Relaxed structures from a DFT study of Cu substituting for Si at the coincidence interface of tetragonal MoSi2(110) with Ti-terminated TiN(111)

They can include metastable forms and reference structures, such as a clean host or a free molecule. Learned potentials proposed many of the starting structures, and made any amorphous part.

A periodic cell (CuMo24N27Si47Ti36), relaxed in r2SCAN with the first 30 atoms held:
135
Lattice="9.0347 0 0 4.4959 7.8367 0 1.122 0.6498 23.1592" pbc="T T T"
N 4.575 0.824 18.735
N 7.619 0.826 18.731
N 10.599 6.022 18.735
N 1.582 0.815 18.808
N 3.077 3.427 18.798
N 6.093 3.426 18.796
N 9.101 3.43 18.808
N 4.576 6.045 18.796
N 7.597 6.046 18.795
Ti 10.593 7.781 19.708
Ti 4.598 2.538 19.904
Ti 7.581 2.529 19.942
Ti 9.111 5.201 19.949
Ti 12.098 5.189 19.904
Ti 7.618 7.779 19.949
Ti 13.574 7.781 19.942
Ti 10.602 2.553 20.034
Ti 6.102 5.18 20.008
Si 3.794 1.314 22.154
Si 8.425 1.292 22.162
Si 6.063 2.586 22.18
Si 10.635 5.101 22.154
Si 12.868 6.437 22.18
Si 8.304 6.455 22.191
Mo 10.596 7.782 22.228
Mo 3.839 3.869 22.322
Mo 8.341 3.868 22.303
Mo 6.079 7.775 22.303
Si 10.629 2.568 22.502
Si 6.068 5.16 22.481
Mo 3.836 1.255 1.337
Mo 10.595 5.184 1.338
Si 8.348 6.492 1.305
Si 10.581 7.785 1.3
Mo 8.335 1.252 1.38
Si 1.596 2.582 1.421
Si 6.092 2.567 1.354
Si 3.806 3.862 1.414
Si 8.34 3.875 1.353
Mo 6.098 5.189 1.379
Si 3.82 6.488 1.353
Si 6.073 7.787 1.353
Si 2.714 0.615 3.624
Si 7.215 0.615 3.631
Si 4.942 1.907 3.623
Si 9.454 1.912 3.638
Mo 2.691 3.227 3.63
Mo 7.208 3.226 3.623
Si 4.965 4.544 3.648
Si 9.471 4.546 3.624
Si 7.194 5.835 3.642
Si 11.699 5.835 3.626
Mo 4.937 7.145 3.622
Mo 9.453 7.143 3.611
Mo 3.814 1.274 5.877
Mo 8.332 1.272 5.871
Si 6.08 2.592 5.91
Si 10.601 2.589 5.895
Si 3.805 3.884 5.899
Si 8.313 3.887 5.909
Mo 6.064 5.194 5.889
Mo 10.581 5.189 5.884
Si 8.325 6.499 5.893
Si 12.854 6.501 5.902
Si 6.05 7.791 5.903
Si 10.553 7.792 5.881
Si 7.217 0.636 8.11
Si 9.417 1.919 8.113
Mo 2.691 3.237 8.135
Mo 7.173 3.234 8.126
Mo 4.923 7.163 8.148
Mo 9.419 7.151 8.129
Si 2.686 0.627 8.178
Si 4.938 1.935 8.178
Si 9.425 4.543 8.238
Si 4.933 4.55 8.221
Si 7.173 5.836 8.238
Si 11.697 5.846 8.163
Si 10.436 2.684 10.169
Si 10.568 7.845 10.186
Mo 8.312 1.217 10.37
Mo 3.827 1.27 10.381
Mo 5.97 5.262 10.433
Mo 10.621 5.26 10.383
Si 6.179 2.644 10.509
Si 3.725 3.831 10.497
Si 8.339 6.423 10.482
Si 12.805 6.55 10.467
Si 6.034 7.915 10.503
Cu 8.334 3.879 10.625
Ti 10.642 2.548 12.635
Ti 4.606 2.583 12.715
Ti 12.162 5.174 12.717
Ti 7.575 7.762 12.705
Ti 10.606 7.772 12.663
Ti 7.604 2.538 12.792
Ti 9.114 5.191 12.753
Ti 13.637 7.755 12.751
Ti 6.129 5.147 12.942
N 3.098 1.681 13.866
N 6.102 1.681 13.87
N 9.126 1.681 13.879
N 4.593 4.289 13.935
N 7.636 4.283 13.937
N 10.622 4.292 13.866
N 6.102 6.911 13.932
N 9.1 6.912 13.865
N 12.124 6.902 13.869
Ti 4.606 0.811 15.032
Ti 10.624 6.043 15.046
Ti 1.589 0.813 15.085
Ti 7.611 0.796 15.059
Ti 3.091 3.43 15.073
Ti 6.104 3.403 15.13
Ti 9.113 3.424 15.093
Ti 4.573 6.04 15.121
Ti 7.625 6.044 15.129
N 4.577 2.556 16.334
N 7.625 2.554 16.341
N 10.621 2.553 16.334
N 9.115 5.154 16.338
N 12.111 5.152 16.335
N 7.583 7.793 16.336
N 10.599 7.779 16.3
N 13.628 7.792 16.337
N 6.097 5.17 16.372
Ti 6.104 1.704 17.54
Ti 9.078 6.899 17.54
Ti 12.126 6.905 17.539
Ti 3.092 1.686 17.577
Ti 9.106 1.683 17.588
Ti 4.594 4.303 17.616
Ti 7.592 4.299 17.633
Ti 10.612 4.3 17.577
Ti 6.083 6.907 17.63

A periodic cell (CuMo24N27Si47Ti36), relaxed in r2SCAN with the first 30 atoms held:
135
Lattice="9.0347 0 0 4.4959 7.8367 0 1.122 0.6498 23.1592" pbc="T T T"
N 4.575 0.824 18.735
N 7.619 0.826 18.731
N 10.599 6.022 18.735
N 1.582 0.815 18.808
N 3.077 3.427 18.798
N 6.093 3.426 18.796
N 9.101 3.43 18.808
N 4.576 6.045 18.796
N 7.597 6.046 18.795
Ti 10.593 7.781 19.708
Ti 4.598 2.538 19.904
Ti 7.581 2.529 19.942
Ti 9.111 5.201 19.949
Ti 12.098 5.189 19.904
Ti 7.618 7.779 19.949
Ti 13.574 7.781 19.942
Ti 10.602 2.553 20.034
Ti 6.102 5.18 20.008
Si 3.794 1.314 22.154
Si 8.425 1.292 22.162
Si 6.063 2.586 22.18
Si 10.635 5.101 22.154
Si 12.868 6.437 22.18
Si 8.304 6.455 22.191
Mo 10.596 7.782 22.228
Mo 3.839 3.869 22.322
Mo 8.341 3.868 22.303
Mo 6.079 7.775 22.303
Si 10.629 2.568 22.502
Si 6.068 5.16 22.481
Mo 3.848 1.251 1.338
Mo 10.607 5.18 1.339
Si 8.36 6.487 1.306
Si 10.594 7.781 1.3
Mo 8.347 1.247 1.381
Si 1.607 2.577 1.423
Si 6.104 2.563 1.356
Si 3.818 3.857 1.415
Si 8.352 3.87 1.354
Mo 6.11 5.184 1.377
Si 3.833 6.484 1.357
Si 6.085 7.783 1.354
Si 2.736 0.606 3.627
Si 7.24 0.606 3.637
Si 4.964 1.898 3.625
Si 9.477 1.902 3.642
Mo 2.715 3.217 3.63
Mo 7.231 3.215 3.626
Si 9.495 4.536 3.627
Si 7.217 5.825 3.643
Si 11.724 5.825 3.625
Mo 4.96 7.136 3.626
Mo 9.477 7.134 3.609
Si 4.987 4.534 3.651
Mo 3.852 1.255 5.876
Mo 8.368 1.259 5.887
Si 6.117 2.579 5.908
Si 10.634 2.572 5.899
Si 3.845 3.872 5.907
Si 8.347 3.871 5.915
Mo 6.102 5.18 5.891
Mo 10.613 5.181 5.877
Si 8.358 6.486 5.889
Si 12.889 6.487 5.908
Si 6.084 7.778 5.915
Si 10.588 7.777 5.88
Si 7.261 0.618 8.115
Mo 2.761 3.244 8.076
Mo 9.46 7.124 8.119
Si 2.72 0.629 8.199
Si 4.972 1.91 8.168
Si 9.481 1.904 8.159
Mo 7.232 3.227 8.181
Si 4.97 4.524 8.243
Si 9.507 4.511 8.2
Si 7.212 5.822 8.219
Si 11.738 5.826 8.167
Mo 4.971 7.131 8.181
Cu 10.581 2.541 10.195
Si 10.614 7.793 10.183
Mo 3.913 1.21 10.387
Mo 8.272 1.204 10.386
Mo 6.096 5.175 10.449
Mo 10.605 5.256 10.387
Si 6.117 2.563 10.48
Si 8.5 3.731 10.509
Si 3.64 3.754 10.521
Si 8.355 6.485 10.459
Si 12.875 6.495 10.48
Si 6.04 7.98 10.509
Ti 4.597 2.583 12.719
Ti 10.608 2.557 12.65
Ti 9.06 5.17 12.704
Ti 12.136 5.166 12.719
Ti 7.565 7.751 12.704
Ti 10.581 7.774 12.67
Ti 7.585 2.574 12.76
Ti 13.614 7.763 12.759
Ti 6.085 5.171 12.966
N 3.076 1.685 13.859
N 6.089 1.689 13.864
N 9.109 1.688 13.867
N 4.569 4.292 13.94
N 7.604 4.294 13.94
N 10.599 4.295 13.859
N 6.082 6.923 13.939
N 9.08 6.905 13.856
N 12.103 6.905 13.864
Ti 4.594 0.813 15.033
Ti 10.598 6.044 15.034
Ti 1.577 0.816 15.088
Ti 7.595 0.812 15.05
Ti 3.079 3.429 15.075
Ti 6.082 3.398 15.131
Ti 9.1 3.427 15.087
Ti 4.547 6.05 15.131
Ti 7.616 6.056 15.129
N 4.566 2.557 16.333
N 7.616 2.558 16.337
N 10.608 2.557 16.334
N 9.104 5.155 16.334
N 12.097 5.152 16.333
N 7.574 7.796 16.334
N 10.59 7.779 16.295
N 13.617 7.798 16.337
N 6.087 5.171 16.372
Ti 6.099 1.704 17.537
Ti 9.074 6.9 17.538
Ti 12.12 6.907 17.537
Ti 3.088 1.687 17.575
Ti 9.1 1.683 17.588
Ti 4.59 4.304 17.619
Ti 7.589 4.299 17.63
Ti 10.608 4.304 17.575
Ti 6.078 6.908 17.63

A periodic cell (CuMo24N27Si47Ti36), relaxed in r2SCAN with the first 30 atoms held:
135
Lattice="9.0347 0 0 4.4959 7.8367 0 1.122 0.6498 23.1592" pbc="T T T"
N 4.575 0.824 18.735
N 7.619 0.826 18.731
N 10.599 6.022 18.735
N 1.582 0.815 18.808
N 3.077 3.427 18.798
N 6.093 3.426 18.796
N 9.101 3.43 18.808
N 4.576 6.045 18.796
N 7.597 6.046 18.795
Ti 10.593 7.781 19.708
Ti 4.598 2.538 19.904
Ti 7.581 2.529 19.942
Ti 9.111 5.201 19.949
Ti 12.098 5.189 19.904
Ti 7.618 7.779 19.949
Ti 13.574 7.781 19.942
Ti 10.602 2.553 20.034
Ti 6.102 5.18 20.008
Si 3.794 1.314 22.154
Si 8.425 1.292 22.162
Si 6.063 2.586 22.18
Si 10.635 5.101 22.154
Si 12.868 6.437 22.18
Si 8.304 6.455 22.191
Mo 10.596 7.782 22.228
Mo 3.839 3.869 22.322
Mo 8.341 3.868 22.303
Mo 6.079 7.775 22.303
Si 10.629 2.568 22.502
Si 6.068 5.16 22.481
Mo 3.844 1.259 1.338
Mo 10.604 5.187 1.337
Si 8.356 6.496 1.305
Si 10.589 7.789 1.298
Mo 8.343 1.255 1.381
Si 1.604 2.586 1.421
Si 6.1 2.571 1.355
Si 3.814 3.865 1.414
Si 8.348 3.878 1.352
Mo 6.106 5.192 1.377
Si 3.829 6.492 1.353
Si 6.082 7.791 1.353
Si 2.731 0.623 3.628
Si 7.229 0.621 3.633
Si 4.957 1.913 3.622
Si 9.469 1.918 3.637
Mo 2.707 3.233 3.631
Mo 7.222 3.232 3.623
Si 4.979 4.55 3.648
Si 9.487 4.553 3.624
Si 7.209 5.841 3.641
Si 11.716 5.843 3.621
Mo 4.952 7.152 3.621
Mo 9.469 7.15 3.61
Mo 3.839 1.283 5.885
Mo 8.354 1.28 5.87
Si 6.099 2.6 5.91
Si 10.627 2.599 5.889
Si 3.833 3.893 5.904
Si 8.332 3.894 5.909
Mo 6.087 5.204 5.889
Mo 10.605 5.201 5.875
Si 8.349 6.512 5.886
Si 12.873 6.508 5.903
Si 6.069 7.798 5.9
Si 10.577 7.804 5.884
Si 7.251 0.661 8.114
Si 9.46 1.929 8.106
Mo 2.716 3.264 8.13
Mo 7.234 3.264 8.123
Mo 4.944 7.169 8.15
Mo 9.458 7.152 8.133
Si 2.715 0.636 8.163
Si 4.979 1.961 8.241
Si 4.976 4.554 8.248
Si 9.47 4.556 8.176
Si 7.202 5.859 8.213
Si 11.724 5.858 8.173
Si 10.576 2.612 10.176
Si 10.581 7.985 10.174
Mo 3.771 1.27 10.38
Mo 8.395 1.258 10.367
Mo 10.597 5.209 10.379
Mo 6.073 5.317 10.438
Si 3.847 3.822 10.502
Si 8.279 3.807 10.52
Si 8.391 6.534 10.463
Si 12.813 6.557 10.472
Si 6.045 7.895 10.496
Cu 6.093 2.605 10.62
Ti 10.591 7.771 12.645
Ti 10.614 2.555 12.65
Ti 9.068 5.171 12.703
Ti 12.133 5.169 12.712
Ti 7.563 7.739 12.709
Ti 7.623 2.55 12.791
Ti 4.572 2.556 12.755
Ti 13.625 7.748 12.752
Ti 6.09 5.133 12.951
N 3.073 1.674 13.875
N 6.091 1.679 13.86
N 9.118 1.676 13.885
N 4.564 4.28 13.936
N 7.614 4.282 13.94
N 10.604 4.291 13.865
N 6.084 6.902 13.936
N 9.085 6.903 13.858
N 12.107 6.899 13.864
Ti 4.599 0.803 15.041
Ti 10.602 6.037 15.031
Ti 1.579 0.802 15.089
Ti 7.591 0.798 15.052
Ti 3.08 3.428 15.085
Ti 6.087 3.394 15.133
Ti 9.105 3.426 15.096
Ti 4.554 6.034 15.124
Ti 7.612 6.04 15.124
N 10.61 2.549 16.337
N 4.568 2.55 16.337
N 7.618 2.551 16.34
N 9.107 5.152 16.335
N 12.098 5.15 16.335
N 7.575 7.787 16.337
N 10.592 7.771 16.298
N 13.619 7.788 16.338
N 6.089 5.166 16.371
Ti 6.101 1.702 17.541
Ti 9.075 6.898 17.537
Ti 12.122 6.904 17.535
Ti 3.087 1.685 17.578
Ti 9.102 1.681 17.589
Ti 4.591 4.301 17.618
Ti 7.589 4.297 17.633
Ti 10.609 4.3 17.576
Ti 6.08 6.904 17.632

A periodic cell (CuMo24N27Si47Ti36), relaxed in r2SCAN with the first 30 atoms held:
135
Lattice="9.0347 0 0 4.4959 7.8367 0 1.122 0.6498 23.1592" pbc="T T T"
N 4.575 0.824 18.735
N 7.619 0.826 18.731
N 10.599 6.022 18.735
N 1.582 0.815 18.808
N 3.077 3.427 18.798
N 6.093 3.426 18.796
N 9.101 3.43 18.808
N 4.576 6.045 18.796
N 7.597 6.046 18.795
Ti 10.593 7.781 19.708
Ti 4.598 2.538 19.904
Ti 7.581 2.529 19.942
Ti 9.111 5.201 19.949
Ti 12.098 5.189 19.904
Ti 7.618 7.779 19.949
Ti 13.574 7.781 19.942
Ti 10.602 2.553 20.034
Ti 6.102 5.18 20.008
Si 3.794 1.314 22.154
Si 8.425 1.292 22.162
Si 6.063 2.586 22.18
Si 10.635 5.101 22.154
Si 12.868 6.437 22.18
Si 8.304 6.455 22.191
Mo 10.596 7.782 22.228
Mo 3.839 3.869 22.322
Mo 8.341 3.868 22.303
Mo 6.079 7.775 22.303
Si 10.629 2.568 22.502
Si 6.068 5.16 22.481
Mo 3.842 1.247 1.338
Mo 10.601 5.176 1.339
Si 8.355 6.484 1.305
Si 10.588 7.777 1.301
Mo 8.341 1.244 1.381
Si 1.602 2.574 1.422
Si 6.098 2.559 1.354
Si 3.813 3.854 1.414
Si 8.346 3.866 1.355
Mo 6.104 5.181 1.379
Si 3.828 6.48 1.354
Si 6.079 7.779 1.355
Si 2.727 0.599 3.626
Si 7.227 0.598 3.635
Si 4.955 1.89 3.624
Si 9.464 1.894 3.643
Mo 2.704 3.211 3.63
Mo 7.22 3.208 3.626
Si 4.977 4.528 3.65
Si 9.484 4.531 3.626
Si 7.206 5.819 3.644
Si 11.713 5.82 3.624
Mo 4.949 7.13 3.626
Mo 9.466 7.128 3.61
Mo 8.347 1.247 5.888
Mo 3.832 1.254 5.878
Si 6.097 2.567 5.917
Si 10.622 2.565 5.89
Si 3.827 3.861 5.899
Si 8.326 3.859 5.905
Mo 6.081 5.167 5.891
Mo 10.603 5.163 5.877
Si 8.341 6.476 5.897
Si 12.868 6.475 5.917
Si 6.064 7.765 5.905
Si 10.576 7.77 5.887
Si 9.453 1.887 8.112
Mo 2.718 3.219 8.12
Mo 9.419 7.1 8.076
Si 2.712 0.597 8.168
Si 7.233 0.602 8.164
Si 4.961 1.877 8.195
Mo 7.209 3.216 8.182
Si 4.965 4.521 8.23
Si 9.475 4.519 8.168
Si 7.207 5.819 8.235
Si 11.705 5.832 8.195
Mo 4.95 7.116 8.182
Si 10.597 2.549 10.173
Cu 10.628 7.8 10.206
Mo 3.788 1.282 10.387
Mo 8.421 1.289 10.38
Mo 10.605 5.111 10.387
Si 6.136 2.419 10.476
Si 3.786 3.838 10.493
Si 8.378 3.819 10.504
Mo 6.087 5.171 10.455
Si 8.488 6.561 10.476
Si 12.76 6.581 10.476
Si 6.056 7.83 10.503
Ti 4.606 2.593 12.713
Ti 10.625 2.567 12.651
Ti 9.073 5.174 12.709
Ti 12.148 5.169 12.714
Ti 7.575 7.76 12.709
Ti 10.605 7.789 12.664
Ti 7.604 2.586 12.764
Ti 13.634 7.774 12.763
Ti 6.094 5.176 12.97
N 9.101 6.917 13.847
N 3.09 1.691 13.865
N 6.099 1.693 13.854
N 9.118 1.694 13.879
N 4.578 4.297 13.943
N 7.613 4.301 13.944
N 10.612 4.304 13.865
N 6.091 6.928 13.944
N 12.111 6.913 13.853
Ti 4.603 0.822 15.035
Ti 10.611 6.048 15.035
Ti 1.586 0.818 15.089
Ti 7.599 0.814 15.051
Ti 3.089 3.435 15.077
Ti 6.091 3.398 15.129
Ti 9.106 3.434 15.089
Ti 4.552 6.057 15.129
Ti 7.622 6.06 15.13
N 4.571 2.559 16.334
N 7.621 2.561 16.337
N 10.614 2.56 16.335
N 9.11 5.158 16.334
N 12.102 5.156 16.334
N 7.58 7.8 16.335
N 10.596 7.783 16.295
N 13.621 7.801 16.337
N 6.093 5.175 16.372
Ti 6.102 1.705 17.539
Ti 9.076 6.902 17.537
Ti 12.123 6.909 17.539
Ti 3.09 1.688 17.574
Ti 9.102 1.684 17.586
Ti 4.593 4.306 17.617
Ti 7.59 4.301 17.633
Ti 10.61 4.305 17.574
Ti 6.081 6.909 17.632

A periodic cell (CuMo24N27Si47Ti36), relaxed in r2SCAN with the first 30 atoms held:
135
Lattice="9.0347 0 0 4.4959 7.8367 0 1.122 0.6498 23.1592" pbc="T T T"
N 4.575 0.824 18.735
N 7.619 0.826 18.731
N 10.599 6.022 18.735
N 1.582 0.815 18.808
N 3.077 3.427 18.798
N 6.093 3.426 18.796
N 9.101 3.43 18.808
N 4.576 6.045 18.796
N 7.597 6.046 18.795
Ti 10.593 7.781 19.708
Ti 4.598 2.538 19.904
Ti 7.581 2.529 19.942
Ti 9.111 5.201 19.949
Ti 12.098 5.189 19.904
Ti 7.618 7.779 19.949
Ti 13.574 7.781 19.942
Ti 10.602 2.553 20.034
Ti 6.102 5.18 20.008
Si 3.794 1.314 22.154
Si 8.425 1.292 22.162
Si 6.063 2.586 22.18
Si 10.635 5.101 22.154
Si 12.868 6.437 22.18
Si 8.304 6.455 22.191
Mo 10.596 7.782 22.228
Mo 3.839 3.869 22.322
Mo 8.341 3.868 22.303
Mo 6.079 7.775 22.303
Si 10.629 2.568 22.502
Si 6.068 5.16 22.481
Mo 3.852 1.254 1.337
Mo 10.612 5.182 1.337
Si 8.364 6.49 1.305
Si 10.598 7.784 1.298
Mo 8.351 1.25 1.381
Si 1.612 2.58 1.419
Si 6.109 2.566 1.354
Si 3.823 3.86 1.413
Si 8.356 3.873 1.352
Mo 6.114 5.187 1.377
Si 3.838 6.487 1.354
Si 6.09 7.786 1.352
Si 2.746 0.612 3.624
Si 7.248 0.611 3.634
Si 4.974 1.903 3.621
Si 9.486 1.907 3.636
Mo 2.724 3.223 3.628
Mo 7.239 3.222 3.623
Si 4.997 4.54 3.646
Si 9.504 4.542 3.624
Si 7.225 5.83 3.642
Si 11.733 5.832 3.621
Mo 4.969 7.141 3.623
Mo 9.486 7.14 3.606
Mo 3.865 1.264 5.875
Mo 8.377 1.265 5.872
Si 6.126 2.586 5.913
Si 10.647 2.579 5.89
Si 3.861 3.882 5.893
Si 8.356 3.876 5.902
Mo 6.114 5.187 5.893
Mo 10.627 5.188 5.875
Si 8.373 6.495 5.88
Si 12.899 6.492 5.913
Si 6.093 7.783 5.903
Si 10.603 7.787 5.875
Si 7.281 0.63 8.107
Si 9.499 1.914 8.127
Mo 2.731 3.227 8.075
Mo 9.487 7.14 8.116
Si 2.745 0.615 8.167
Si 4.982 1.934 8.186
Mo 7.254 3.225 8.169
Si 9.507 4.54 8.167
Si 7.232 5.835 8.2
Si 11.764 5.824 8.186
Mo 4.979 7.152 8.169
Si 4.978 4.529 8.303
Si 10.742 2.634 10.188
Si 10.659 7.82 10.178
Mo 3.889 1.22 10.382
Mo 8.37 1.261 10.37
Mo 6.22 5.248 10.43
Mo 10.601 5.231 10.382
Si 6.067 2.636 10.496
Si 8.446 3.795 10.505
Si 12.911 6.416 10.495
Si 8.416 6.52 10.454
Si 6.067 7.902 10.505
Cu 3.813 3.855 10.605
Ti 10.588 2.545 12.65
Ti 9.049 5.17 12.706
Ti 7.56 7.74 12.706
Ti 10.563 7.763 12.656
Ti 4.593 2.54 12.763
Ti 7.593 2.571 12.756
Ti 12.096 5.184 12.763
Ti 13.616 7.771 12.756
Ti 6.056 5.153 12.947
N 3.068 1.676 13.87
N 6.086 1.678 13.865
N 9.097 1.681 13.883
N 4.549 4.28 13.928
N 7.589 4.289 13.935
N 10.588 4.291 13.87
N 6.07 6.912 13.935
N 9.071 6.899 13.866
N 12.091 6.909 13.866
Ti 4.585 0.799 15.045
Ti 7.586 0.806 15.046
Ti 10.582 6.044 15.046
Ti 1.572 0.812 15.09
Ti 3.075 3.427 15.083
Ti 6.068 3.402 15.131
Ti 9.094 3.425 15.089
Ti 4.544 6.035 15.131
Ti 7.597 6.045 15.118
N 4.562 2.552 16.338
N 7.611 2.556 16.338
N 10.6 2.552 16.336
N 9.095 5.153 16.336
N 12.091 5.152 16.338
N 7.569 7.789 16.336
N 10.587 7.777 16.301
N 13.612 7.794 16.337
N 6.083 5.169 16.373
Ti 6.097 1.703 17.539
Ti 9.071 6.899 17.54
Ti 12.119 6.906 17.539
Ti 3.084 1.687 17.577
Ti 9.098 1.682 17.59
Ti 4.588 4.303 17.62
Ti 7.586 4.299 17.63
Ti 10.606 4.3 17.577
Ti 6.076 6.906 17.63

A periodic cell (CuMo24N27Si47Ti36), relaxed in r2SCAN with the first 30 atoms held:
135
Lattice="9.0347 0 0 4.4959 7.8367 0 1.122 0.6498 23.1592" pbc="T T T"
N 4.575 0.824 18.735
N 7.619 0.826 18.731
N 10.599 6.022 18.735
N 1.582 0.815 18.808
N 3.077 3.427 18.798
N 6.093 3.426 18.796
N 9.101 3.43 18.808
N 4.576 6.045 18.796
N 7.597 6.046 18.795
Ti 10.593 7.781 19.708
Ti 4.598 2.538 19.904
Ti 7.581 2.529 19.942
Ti 9.111 5.201 19.949
Ti 12.098 5.189 19.904
Ti 7.618 7.779 19.949
Ti 13.574 7.781 19.942
Ti 10.602 2.553 20.034
Ti 6.102 5.18 20.008
Si 3.794 1.314 22.154
Si 8.425 1.292 22.162
Si 6.063 2.586 22.18
Si 10.635 5.101 22.154
Si 12.868 6.437 22.18
Si 8.304 6.455 22.191
Mo 10.596 7.782 22.228
Mo 3.839 3.869 22.322
Mo 8.341 3.868 22.303
Mo 6.079 7.775 22.303
Si 10.629 2.568 22.502
Si 6.068 5.16 22.481
Mo 3.847 1.251 1.333
Mo 10.607 5.178 1.333
Si 8.358 6.486 1.309
Si 10.593 7.781 1.302
Mo 8.346 1.247 1.377
Si 1.606 2.576 1.425
Si 6.103 2.562 1.359
Si 3.818 3.856 1.421
Si 8.352 3.87 1.358
Mo 6.11 5.184 1.373
Si 3.832 6.483 1.359
Si 6.085 7.783 1.358
Si 2.733 0.605 3.637
Si 7.234 0.602 3.635
Si 4.963 1.896 3.626
Si 9.481 1.903 3.644
Mo 2.715 3.217 3.632
Mo 7.227 3.219 3.618
Si 9.492 4.533 3.637
Si 7.216 5.825 3.646
Si 11.722 5.825 3.626
Mo 4.961 7.131 3.618
Mo 9.473 7.131 3.603
Si 4.987 4.534 3.653
Mo 8.341 1.243 5.822
Mo 3.853 1.254 5.878
Si 6.116 2.577 5.913
Si 8.353 3.845 5.933
Si 3.841 3.869 5.895
Mo 6.104 5.18 5.888
Mo 10.613 5.181 5.878
Si 8.357 6.485 5.89
Si 12.886 6.486 5.912
Si 6.065 7.795 5.933
Si 10.596 7.782 5.887
Si 10.616 2.561 5.966
Si 7.35 0.669 8.114
Cu 9.502 1.915 8.082
Mo 2.801 3.267 8.137
Mo 9.47 7.129 8.133
Si 2.674 0.659 8.171
Si 4.988 1.899 8.163
Mo 7.185 3.261 8.199
Si 4.985 4.532 8.225
Si 9.51 4.456 8.171
Si 7.227 5.83 8.218
Si 11.738 5.845 8.163
Mo 4.977 7.072 8.199
Si 10.55 2.522 10.049
Si 10.631 7.802 10.166
Mo 3.86 1.247 10.386
Mo 8.316 1.229 10.435
Mo 10.611 5.191 10.386
Si 6.119 2.544 10.48
Si 3.752 3.818 10.505
Si 8.407 3.789 10.501
Mo 6.107 5.182 10.473
Si 8.387 6.503 10.461
Si 12.86 6.505 10.479
Si 6.044 7.87 10.501
Ti 10.618 2.562 12.593
Ti 4.599 2.582 12.723
Ti 9.061 5.171 12.707
Ti 12.136 5.168 12.723
Ti 7.566 7.75 12.707
Ti 10.578 7.772 12.66
Ti 7.593 2.57 12.762
Ti 13.615 7.772 12.762
Ti 6.087 5.171 12.976
N 3.077 1.687 13.855
N 6.09 1.689 13.868
N 9.113 1.691 13.871
N 4.565 4.289 13.94
N 7.609 4.293 13.942
N 10.601 4.294 13.856
N 6.082 6.928 13.942
N 9.083 6.906 13.861
N 12.102 6.907 13.868
Ti 4.595 0.812 15.033
Ti 10.598 6.046 15.033
Ti 1.579 0.819 15.086
Ti 7.591 0.809 15.051
Ti 3.079 3.429 15.071
Ti 6.083 3.404 15.133
Ti 9.104 3.428 15.086
Ti 4.552 6.047 15.133
Ti 7.617 6.057 15.131
N 4.566 2.557 16.332
N 7.618 2.558 16.336
N 10.609 2.557 16.332
N 9.106 5.155 16.334
N 12.097 5.153 16.332
N 7.575 7.798 16.334
N 10.59 7.779 16.295
N 13.617 7.799 16.336
N 6.088 5.172 16.373
Ti 6.1 1.705 17.538
Ti 9.074 6.901 17.538
Ti 12.122 6.907 17.538
Ti 3.087 1.688 17.574
Ti 9.101 1.684 17.587
Ti 4.589 4.304 17.62
Ti 7.589 4.3 17.631
Ti 10.608 4.302 17.573
Ti 6.079 6.907 17.631
